Relaxed structures from a DFT study of one Ti atom on free-standing monolayer 1H-NbS2 with one S vacancy in the upper face

They can include metastable forms and reference structures, such as a clean host or a free molecule. Learned potentials proposed many of the starting structures, and made any amorphous part.

A slab (Nb16S31Ti, net moment 2 μB), relaxed in rev-vdW-DF2:
48
Lattice="13.3287 0 0 -6.6643 11.543 0 0 0 17" pbc="T T F"
S 13.285 0.016 6.645
S 9.959 0.003 6.719
S 1.668 2.919 6.721
S 11.632 2.904 6.722
S 4.964 8.624 6.723
S 4.982 2.891 6.819
S 8.307 2.89 6.777
S -0.015 5.786 6.785
S 3.337 5.76 6.832
S 6.646 5.772 6.819
S 9.985 5.772 6.804
S -4.98 8.638 6.774
S 1.638 8.646 6.786
S -1.689 8.658 6.792
S -3.314 11.52 6.767
S -0.012 11.538 6.8
Nb 1.615 0.922 8.177
Nb 11.615 0.978 8.217
Nb 6.662 9.673 8.182
Nb 8.329 0.983 8.344
Nb -0.018 3.812 8.297
Nb 9.967 3.827 8.348
Nb 3.346 9.638 8.295
Nb 5.007 0.964 8.36
Nb 3.291 3.805 8.371
Nb 6.694 3.825 8.383
Nb 1.635 6.738 8.369
Nb 8.325 6.708 8.365
Nb -1.673 6.751 8.362
Nb 5.004 6.773 8.372
Nb -3.339 9.615 8.371
Nb -0.029 9.602 8.358
S 6.68 0.005 9.911
S 10.068 0.009 9.858
S 3.305 0.064 9.946
S 1.562 2.753 9.873
S 11.682 2.803 9.858
S 4.98 2.889 9.927
S 8.335 2.871 9.943
S -0.016 5.726 9.908
S 9.993 5.742 9.916
S 3.326 5.764 9.922
S 6.643 5.773 9.931
S 8.253 8.643 9.95
S -1.702 8.669 9.947
S 1.689 8.678 9.904
S 5.049 8.797 9.872
Ti -5.483 10.86 10.355

A slab (Nb16S31Ti, net moment 2 μB), relaxed in rev-vdW-DF2:
48
Lattice="13.3287 0 0 -6.6643 11.543 0 0 0 17" pbc="T T F"
S 6.663 11.524 6.643
S 3.366 0.009 6.725
S 9.954 0.008 6.724
S -4.99 8.652 6.721
S 4.991 8.652 6.719
S 6.663 0.027 6.833
S -1.668 2.937 6.773
S 1.663 2.935 6.77
S 4.993 2.897 6.82
S 8.321 2.897 6.817
S -3.334 5.784 6.805
S -0.002 5.774 6.798
S 3.331 5.785 6.807
S 6.659 5.774 6.787
S -1.654 8.655 6.78
S 1.65 8.658 6.787
Nb 1.612 0.958 8.182
Nb 11.712 0.957 8.178
Nb 6.67 9.594 8.221
Nb 8.304 6.753 8.348
Nb -3.349 9.638 8.297
Nb 3.362 9.631 8.297
Nb 4.958 0.97 8.372
Nb 8.376 0.975 8.371
Nb 0.003 3.857 8.375
Nb 3.342 3.874 8.369
Nb 6.661 3.9 8.384
Nb 9.974 3.871 8.363
Nb -1.655 6.736 8.361
Nb 1.649 6.729 8.362
Nb 5.02 6.759 8.352
Nb -0.008 9.607 8.367
S 6.664 0.017 9.919
S 11.608 2.845 9.945
S 4.996 2.892 9.933
S 8.322 2.891 9.932
S -0.003 5.755 9.946
S 3.35 5.807 9.919
S 6.661 5.806 9.94
S 9.974 5.803 9.913
S -1.706 8.684 9.912
S 1.702 8.69 9.905
S 5.05 8.745 9.867
S 8.277 8.741 9.863
S -3.487 11.541 9.869
S 3.481 11.539 9.867
S 1.714 2.845 9.954
Ti -0.005 1.392 10.357

A slab (Nb16S31Ti, net moment 2 μB), relaxed in rev-vdW-DF2:
48
Lattice="13.3287 0 0 -6.6643 11.543 0 0 0 17" pbc="T T F"
Ti 11.798 0.883 6.376
S -1.69 2.958 7.336
S 3.257 11.527 7.337
S 3.352 0.002 7.428
S 1.669 2.895 7.415
S 0.014 5.769 7.445
S 1.675 8.647 7.445
S 8.339 8.64 7.428
S 4.992 8.65 7.415
S 6.646 0.022 7.48
S 5.001 2.896 7.454
S 8.321 2.892 7.458
S 3.353 5.759 7.482
S 6.657 5.764 7.454
S 9.968 5.776 7.48
S -1.678 8.665 7.475
S -6.602 11.508 7.724
Nb 4.961 1.002 9.032
Nb 8.345 0.977 9.029
Nb 1.82 1.052 9.03
Nb 11.498 1.057 9.045
Nb -0.001 3.844 9.006
Nb 3.334 3.805 9.029
Nb 6.665 3.847 9.026
Nb 9.991 3.827 9.028
Nb -1.647 6.71 9.023
Nb 1.662 6.737 9.018
Nb 8.277 6.746 9.032
Nb 5.036 6.753 9.029
Nb 6.663 9.441 9.029
Nb -3.351 9.63 9.025
Nb 0.031 9.615 9.023
Nb 3.334 9.623 9.006
S 3.313 0.002 10.624
S 6.659 0.011 10.57
S -1.634 2.886 10.604
S 1.632 2.883 10.614
S 5.006 2.9 10.6
S 8.335 2.884 10.593
S 0.013 5.747 10.584
S 3.344 5.765 10.561
S 6.656 5.758 10.6
S 9.984 5.771 10.569
S -1.677 8.664 10.573
S 1.695 8.658 10.585
S 4.984 8.688 10.613
S 8.32 8.673 10.623
S 3.348 11.516 10.604

A slab (Nb16S31Ti, net moment 2 μB), relaxed in rev-vdW-DF2:
48
Lattice="13.3287 0 0 -6.6643 11.543 0 0 0 17" pbc="T T F"
Ti -0.008 1.798 6.495
S 9.984 0.001 7.218
S 1.791 2.983 7.16
S 11.53 2.988 7.166
S -0.003 5.808 7.242
S -3.324 11.541 7.217
S 6.665 0.022 7.296
S 5.03 2.895 7.315
S 8.293 2.899 7.313
S 3.376 5.798 7.313
S 6.664 5.775 7.299
S 9.95 5.799 7.313
S 5.003 8.608 7.293
S 8.328 8.608 7.297
S -1.687 8.659 7.291
S 1.682 8.663 7.299
S 6.665 11.381 7.538
Nb 1.775 1.043 8.785
Nb 4.961 0.962 8.849
Nb 8.359 0.967 8.85
Nb 11.553 1.045 8.784
Nb 0 3.896 8.77
Nb -3.364 9.649 8.843
Nb -0.014 9.621 8.842
Nb 3.373 9.649 8.839
Nb 3.364 3.87 8.867
Nb 6.662 3.906 8.893
Nb 9.953 3.874 8.868
Nb -1.675 6.712 8.851
Nb 1.67 6.704 8.85
Nb 5.05 6.713 8.905
Nb 8.272 6.71 8.905
Nb 6.667 9.439 8.898
S 3.271 0.012 10.409
S 6.664 0.018 10.395
S 10.055 0.01 10.404
S -1.642 2.869 10.359
S 1.636 2.867 10.363
S 4.987 2.873 10.426
S 8.334 2.875 10.427
S -0.004 5.739 10.392
S -3.33 5.775 10.436
S 3.326 5.772 10.435
S -1.681 8.663 10.4
S 1.678 8.667 10.388
S 6.662 5.758 10.505
S -4.98 8.672 10.467
S 4.979 8.669 10.465

A slab (Nb16S31Ti, net moment 2 μB), relaxed in rev-vdW-DF2:
48
Lattice="13.3287 0 0 -6.6643 11.543 0 0 0 17" pbc="T T F"
S -1.726 3.094 6.74
S 1.712 3.081 6.747
S -3.231 11.422 6.807
S 3.208 11.422 6.805
S -0.008 5.835 6.923
S 6.657 0.006 6.985
S 5.017 2.878 6.991
S 8.286 2.875 6.978
S 3.368 5.81 6.997
S 6.652 5.758 6.992
S 9.945 5.817 6.98
S -1.675 8.648 6.98
S 1.662 8.649 6.992
S 5.015 8.619 7.045
S 8.301 8.62 7.042
S 6.649 11.441 8.02
Nb 1.943 1.193 8.126
Nb 11.363 1.206 8.111
Nb -0.007 3.914 8.415
Nb 4.981 0.948 8.53
Nb 8.329 0.951 8.527
Nb 3.349 3.876 8.517
Nb 9.939 3.888 8.498
Nb -1.682 6.713 8.532
Nb 1.663 6.704 8.538
Nb -3.326 9.611 8.539
Nb -0.019 9.616 8.539
Nb 3.322 9.614 8.54
Nb 6.657 3.885 8.572
Nb 5.032 6.679 8.611
Nb 8.286 6.675 8.604
Nb 6.665 9.207 8.787
S 3.159 0.037 10.01
S 10.165 0.045 10.007
S 1.636 2.846 10.03
S 11.655 2.87 10.016
S 6.661 0.006 10.099
Ti -0.039 1.224 10.1
S 4.983 2.854 10.095
S 8.332 2.854 10.092
S -0.013 5.707 10.073
S 3.311 5.743 10.122
S 10.003 5.742 10.116
S -1.679 8.65 10.101
S 1.667 8.656 10.093
S 6.659 5.724 10.194
S -4.904 8.613 10.26
S 4.894 8.624 10.26

A slab (Nb16S31Ti, net moment 2 μB), relaxed in rev-vdW-DF2:
48
Lattice="13.3287 0 0 -6.6643 11.543 0 0 0 17" pbc="T T F"
S 3.406 10.807 6.124
S 5.11 8.43 6.963
S -4.878 8.5 7.04
S 3.451 0.012 7.11
S 1.562 8.625 7.125
S 1.665 3.006 7.189
S 3.365 5.679 7.246
S -1.615 8.652 7.2
S 6.736 5.609 7.253
S -3.266 5.656 7.348
S 0.035 5.83 7.258
S 5.035 2.882 7.359
S 6.783 0.097 7.476
S 8.565 2.672 7.477
Nb 10.397 0.955 7.584
S -1.575 2.942 7.662
S 12.976 0.109 7.878
Nb 3.44 9.577 8.361
Nb 1.794 1.014 8.526
Nb 6.775 9.383 8.472
Nb 5.048 6.671 8.735
Nb -3.329 9.627 8.688
Nb 8.357 6.679 8.788
Nb -1.646 6.797 8.841
Nb 1.751 6.771 8.767
Nb -0.035 9.613 8.818
Nb 4.964 0.977 8.899
Nb 3.279 3.811 8.871
Nb 6.723 3.81 8.922
Nb 0.119 4.09 8.948
Nb 10.031 3.957 9.122
Nb 8.153 1.084 9.372
Ti 12.296 1.575 9.705
S 10.337 0.089 9.889
S 5.053 8.751 10.086
S 8.284 8.727 10.232
S 1.846 8.835 10.189
S -3.495 11.512 10.272
S 1.417 2.573 10.412
S 4.952 2.889 10.443
S 3.385 5.809 10.355
S 6.666 5.8 10.372
S 0.12 5.991 10.442
S -1.71 8.719 10.366
S -3.34 5.97 10.479
S -0.157 11.438 10.595
S 8.335 3.024 10.717
S -1.619 3.401 10.876

A slab (Nb16S31Ti, net moment 2 μB), relaxed in rev-vdW-DF2:
48
Lattice="13.3287 0 0 -6.6643 11.543 0 0 0 17" pbc="T T F"
S 1.897 2.751 6.121
S 11.365 2.828 6.327
S -3.133 11.338 6.349
S 3.45 5.703 6.366
S 1.648 8.8 6.404
S 5.113 2.83 6.457
S 8.365 8.523 6.532
S 5.02 8.588 6.487
S 0.045 11.521 6.543
S 3.282 11.54 6.462
S 8.274 2.902 6.586
S 6.686 5.761 6.595
S -1.607 8.451 6.748
S -3.277 5.768 6.796
S 13.256 0.054 7.084
S -0.053 5.63 7.234
Ti 0.027 3.304 7.382
Nb 2.025 0.882 7.78
Nb 1.938 6.88 7.783
Nb 3.39 3.729 7.905
Nb 6.687 9.4 8.038
Nb 5.029 0.934 8.055
Nb 8.332 0.986 8.123
Nb 11.329 1.032 8.079
Nb 6.593 3.865 8.138
Nb 4.966 6.695 8.113
Nb -3.36 9.535 8.119
Nb 0.016 9.642 8.138
Nb 3.394 9.613 8.052
Nb 9.923 3.767 8.203
Nb 8.272 6.716 8.231
Nb -1.776 6.724 8.618
S 1.595 2.727 9.338
S -1.371 3.077 9.437
Nb 0.662 4.985 9.546
S 4.905 2.846 9.617
S 3.086 5.634 9.625
S 1.706 8.604 9.572
S 4.999 8.652 9.644
S -3.373 11.514 9.592
S 6.656 0.015 9.678
S 8.253 2.86 9.73
S 6.557 5.748 9.737
S 8.286 8.695 9.727
S 3.336 11.516 9.732
S -1.671 8.845 9.819
S 9.779 5.654 9.889
S -0.711 6.198 10.879

A slab (Nb16S31Ti, net moment 2 μB), relaxed in rev-vdW-DF2:
48
Lattice="13.3287 0 0 -6.6643 11.543 0 0 0 17" pbc="T T F"
S 11.43 2.753 6.117
S 1.96 2.821 6.329
S 3.126 11.338 6.344
S 9.874 5.701 6.365
S -1.654 8.794 6.407
S 8.209 2.829 6.454
S 4.961 8.525 6.536
S 8.305 8.586 6.488
S -3.284 11.536 6.463
S -0.047 11.516 6.548
S 5.049 2.899 6.586
S 6.637 5.758 6.593
S 3.266 5.768 6.8
S 1.597 8.452 6.754
S 0.065 0.052 7.081
S 0.04 5.628 7.232
Ti -0.029 3.303 7.38
Nb 11.296 0.884 7.776
Nb -1.949 6.879 7.791
Nb 9.931 3.724 7.904
Nb 6.641 9.399 8.043
Nb 8.297 0.938 8.055
Nb 1.993 1.021 8.082
Nb 4.994 0.984 8.126
Nb 6.731 3.863 8.139
Nb 8.358 6.691 8.114
Nb 3.353 9.535 8.119
Nb -3.406 9.611 8.052
Nb -0.031 9.639 8.145
Nb 3.406 3.763 8.203
Nb 5.054 6.712 8.228
Nb 1.763 6.719 8.624
S 11.731 2.725 9.336
S 1.37 3.068 9.436
Nb -0.668 4.982 9.547
S 8.418 2.844 9.621
S -3.093 5.625 9.629
S -1.716 8.598 9.579
S 8.327 8.643 9.648
S 3.37 11.512 9.592
S 6.67 0.015 9.68
S 5.071 2.856 9.733
S 6.765 5.745 9.738
S 5.039 8.691 9.725
S -3.339 11.51 9.734
S 1.665 8.845 9.82
S 3.546 5.652 9.889
S 0.707 6.191 10.883

A slab (Nb16S31Ti, net moment 2 μB), relaxed in rev-vdW-DF2:
48
Lattice="13.3287 0 0 -6.6643 11.543 0 0 0 17" pbc="T T F"
Ti -0.288 3.65 6.445
S 11.009 2.723 6.522
S 3.175 11.436 7.061
S 8.146 2.918 7.167
S -3.344 5.83 7.186
S 0.05 5.794 7.246
S 6.64 5.784 7.242
S -4.982 8.633 7.193
S 5.011 8.613 7.204
S -1.688 8.661 7.244
S 3.35 0.015 7.263
S 1.755 2.878 7.264
S 4.976 2.905 7.287
S 3.355 5.759 7.343
S 1.669 8.619 7.266
S -0.066 11.532 7.267
S 0.044 0.033 7.696
Nb 11.425 1.184 8.377
Nb 9.947 3.821 8.615
Nb 8.329 1.016 8.714
Nb 3.368 9.629 8.749
Nb 6.627 3.894 8.826
Nb 8.309 6.732 8.791
Nb -1.661 6.751 8.811
Nb 6.708 9.434 8.762
Nb -3.341 9.615 8.816
Nb -0.007 9.588 8.82
Nb 1.892 1.014 8.918
Nb 4.965 1.005 8.858
Nb 3.359 3.835 8.917
Nb 1.677 6.732 8.89
Nb 5.044 6.743 8.861
Nb 0.19 3.899 9.019
S 11.655 2.841 10.14
S 10.127 0.075 10.169
S 6.724 0.014 10.334
S 8.371 2.913 10.281
S 10.006 5.701 10.281
S 5.052 2.886 10.449
S 3.368 5.803 10.437
S 6.704 5.784 10.41
S -1.682 8.646 10.384
S -4.995 8.651 10.385
S 1.721 8.716 10.375
S 5.025 8.734 10.372
S -0.025 5.844 10.463
S -3.294 11.484 10.465
S 1.735 2.821 10.555

A slab (Nb16S31Ti, net moment 2 μB), relaxed in rev-vdW-DF2:
48
Lattice="13.3287 0 0 -6.6643 11.543 0 0 0 17" pbc="T T F"
S -4.857 8.511 6.744
S -3.126 11.486 6.736
S 1.615 3.043 6.805
S 4.841 8.623 6.808
S -1.615 8.626 6.913
S 6.727 0.019 6.981
S 9.979 0.041 7.048
S 5.007 2.921 6.979
S 8.319 2.896 6.991
S 10.007 5.713 6.99
S -0.013 5.772 6.986
S 3.336 5.768 6.983
S 6.642 5.751 6.986
S 1.658 8.664 6.981
S 11.618 2.883 7.051
S 13.238 0.06 8.028
Nb 2.021 1.088 8.112
Nb 6.726 9.26 8.127
Nb -3.278 9.587 8.41
Nb 5.05 0.98 8.501
Nb 3.313 3.845 8.526
Nb 0 3.857 8.542
Nb -1.695 6.75 8.533
Nb 1.66 6.737 8.535
Nb 4.988 6.749 8.526
Nb 8.341 6.693 8.512
Nb -0.026 9.635 8.528
Nb 3.322 9.613 8.537
Nb 8.298 1.03 8.605
Nb 6.691 3.832 8.572
Nb 9.921 3.843 8.609
Nb 11.301 1.169 8.801
S 3.313 0.005 10.016
S 1.615 2.709 10.007
S -5.018 8.691 10.027
S 5.112 8.781 10.007
S 6.632 0.003 10.115
S 4.967 2.893 10.091
S -0.012 5.771 10.093
S 3.335 5.767 10.095
S 6.64 5.795 10.094
S 9.977 5.8 10.12
S -1.723 8.693 10.073
S 1.659 8.666 10.092
Ti -5.594 10.949 10.102
S 8.286 2.911 10.194
S -1.653 2.997 10.264
S 3.24 11.473 10.261

A slab (Nb16S31Ti, net moment 2 μB), relaxed in rev-vdW-DF2:
48
Lattice="13.3287 0 0 -6.6643 11.543 0 0 0 17" pbc="T T F"
S 3.281 10.84 6.16
S 11.004 3.057 6.345
S 5.141 8.517 7.032
S -4.943 8.657 7.141
S 6.707 5.709 7.234
S -3.286 5.942 7.17
S 1.508 8.498 7.205
S 3.371 0.08 7.349
S 3.371 5.677 7.32
S -1.638 8.681 7.292
S 5.078 2.844 7.43
Nb 10.337 0.991 7.532
S 8.344 2.491 7.465
S 1.785 2.949 7.633
S -0.017 5.401 7.633
S 0.067 11.542 7.607
Ti -0.519 2.769 7.678
S 12.881 0.361 8.106
Nb 3.386 9.489 8.395
Nb 9.94 4.047 8.597
Nb 6.745 9.587 8.593
Nb 5.038 6.728 8.773
Nb 8.342 6.751 8.778
Nb -3.375 9.627 8.827
Nb 6.776 3.918 8.898
Nb 1.793 6.719 8.898
Nb -1.639 6.801 8.871
Nb 1.825 0.918 8.953
Nb 4.986 0.947 9.04
Nb 3.536 3.875 9.041
Nb -0.047 9.524 8.954
Nb 8.032 1.107 9.536
S 10.124 0.045 9.759
S -1.533 2.974 9.812
Nb 0.574 4.134 9.769
S 5.041 8.824 10.148
S -3.301 5.807 10.336
S 8.239 8.72 10.311
S 1.877 8.764 10.288
S 6.701 5.858 10.396
S 3.465 5.873 10.503
S -1.747 8.649 10.468
S -3.37 11.433 10.534
S 5.213 2.896 10.563
S 8.515 3.145 10.579
S 0.035 6.171 10.73
S 2.037 2.675 10.84
S -0.153 11.345 10.751

A slab (Nb16S31Ti, net moment 2 μB), relaxed in rev-vdW-DF2:
48
Lattice="13.3287 0 0 -6.6643 11.543 0 0 0 17" pbc="T T F"
S 10.955 2.681 6.162
S 2.951 11.242 6.73
S 8.04 2.869 6.994
S -3.322 5.844 7.04
S -4.976 8.64 7.112
S 5.018 8.56 7.107
Ti -0.558 3.509 7.229
S 6.643 5.778 7.207
S 1.592 8.525 7.221
S -1.687 8.649 7.212
S -0.17 11.497 7.186
S 3.306 0.057 7.307
S 4.907 2.893 7.286
S 3.356 5.724 7.347
S 1.694 2.944 7.524
S 0.086 5.711 7.492
S 0.086 0.126 7.79
Nb 11.203 0.93 7.884
Nb 9.878 3.782 8.316
Nb 8.253 0.967 8.546
Nb 6.69 9.439 8.65
Nb 3.355 9.557 8.606
Nb 8.348 6.736 8.702
Nb 6.636 3.846 8.76
Nb 5.029 6.741 8.822
Nb -1.727 6.776 8.798
Nb -3.365 9.596 8.78
Nb -0.014 9.593 8.783
Nb 4.988 0.992 8.865
Nb 1.794 6.775 8.95
Nb 3.444 3.88 9.012
Nb 1.936 1 9.057
S -1.444 2.823 9.363
Nb 0.566 4.162 9.607
S 10.165 0.092 9.91
S 8.454 2.851 10.113
S 10.005 5.554 10.155
S 6.774 0.018 10.285
S 6.755 5.78 10.312
S 8.304 8.632 10.306
S 1.753 8.794 10.346
S 5.037 8.772 10.278
S -1.702 8.664 10.35
S 5.158 2.877 10.469
S 3.457 5.842 10.526
S -3.221 11.406 10.5
S -0.063 6.102 10.682
S 1.963 2.72 10.838
